Relaxed structures: Fm-3m LiI(100) on Pa-3 RuSe2(100)

2 cells of LiI(100) on 1 of RuSe2(100), with [010] along [010]; the film is strained by −0.2% and −0.2% in the plane and +0.4% along its normal. The learned potential PET-MAD placed the film on the substrate, for up to three pairs of terminations. DFT then relaxed up to 6 Å on each side of the interface, with the rest of the substrate held and the rest of the film rigid, and the same atoms of each slab alone.

The interface (14 I, 14 Li, 16 Ru and 32 Se atoms), relaxed in r2SCAN+rVV10:
76
Lattice="5.9569 0 0 0 5.9569 0 0 0 56" pbc="T T F"
Se 5.226 0.703 6.809
Se 3.707 3.687 6.807
Ru 5.888 2.888 7.629
Ru 3.046 5.866 7.631
Se 2.259 2.216 8.139
Se 0.719 5.192 8.14
Se 5.238 2.257 9.775
Se 3.7 5.235 9.775
Ru 0.002 0.006 10.469
Ru 2.982 2.984 10.469
Se 2.253 0.734 11.187
Se 0.727 3.71 11.185
Se 5.243 0.714 12.74
Se 3.692 3.692 12.74
Ru 2.978 0 13.454
Ru 0 2.978 13.454
Se 2.264 2.264 14.168
Se 0.714 5.243 14.168
Se 5.243 2.264 15.718
Se 3.692 5.243 15.718
Ru 0 0 16.432
Ru 2.978 2.978 16.432
Se 2.264 0.714 17.146
Se 0.714 3.692 17.146
Se 5.243 0.714 18.697
Se 3.692 3.692 18.697
Ru 2.978 0 19.411
Ru 0 2.978 19.411
Se 2.264 2.264 20.125
Se 0.714 5.243 20.125
Se 5.243 2.264 21.675
Se 3.692 5.243 21.675
Ru 0 0 22.389
Ru 2.978 2.978 22.389
Se 2.264 0.714 23.103
Se 0.714 3.692 23.103
Se 5.239 0.715 24.647
Se 3.695 3.694 24.647
Ru 5.953 2.976 25.364
Ru 2.981 5.955 25.364
Se 2.265 2.262 26.077
Se 0.712 5.24 26.077
Se 5.224 2.213 27.644
Se 3.709 5.192 27.644
Ru 2.934 2.904 28.276
Ru 0.043 5.883 28.276
Se 2.287 0.68 28.969
Se 0.69 3.659 28.969
I 5.736 0.469 31.211
I 3.196 3.448 31.211
Li 2.915 0.349 31.412
Li 0.059 3.328 31.411
I 2.938 0.417 34.295
Li 5.909 0.406 34.272
I 0.033 3.395 34.295
Li 3.016 3.386 34.273
Li 2.974 0.416 37.273
I 5.953 0.416 37.273
I 2.974 3.394 37.273
Li 5.953 3.394 37.273
I 2.974 0.416 40.268
Li 5.953 0.416 40.268
Li 2.974 3.394 40.268
I 5.953 3.394 40.268
Li 2.974 0.416 43.264
I 5.953 0.416 43.264
I 2.974 3.394 43.264
Li 5.953 3.394 43.264
I 2.98 0.417 46.185
I 0.001 3.395 46.185
Li 0.011 0.426 46.317
Li 2.99 3.404 46.317
Li 2.975 0.421 48.982
Li 5.954 3.399 48.982
I 5.954 0.416 49.248
I 2.976 3.394 49.248

The strained slab of Fm-3m LiI(100) alone (14 I and 14 Li atoms), relaxed in r2SCAN+rVV10:
28
Lattice="5.9569 0 0 0 5.9569 0 0 0 32" pbc="T T F"
I 5.954 0.418 7.021
I 2.975 3.397 7.021
Li 2.973 0.421 7.287
Li 5.952 3.399 7.287
Li 5.953 0.422 9.954
Li 2.974 3.401 9.954
I 2.975 0.42 10.083
I 5.954 3.398 10.083
Li 2.973 0.418 13.004
I 5.951 0.418 13.004
I 2.973 3.397 13.004
Li 5.951 3.397 13.004
I 2.973 0.418 15.999
Li 5.951 0.418 15.999
Li 2.973 3.397 15.999
I 5.951 3.397 15.999
Li 2.973 0.418 18.995
I 5.951 0.418 18.995
I 2.973 3.397 18.995
Li 5.951 3.397 18.995
I 2.978 0.419 21.916
I -0.001 3.398 21.916
Li 0.009 0.429 22.048
Li 2.988 3.407 22.048
Li 2.973 0.423 24.713
Li 5.952 3.402 24.713
I 5.952 0.419 24.979
I 2.974 3.397 24.979
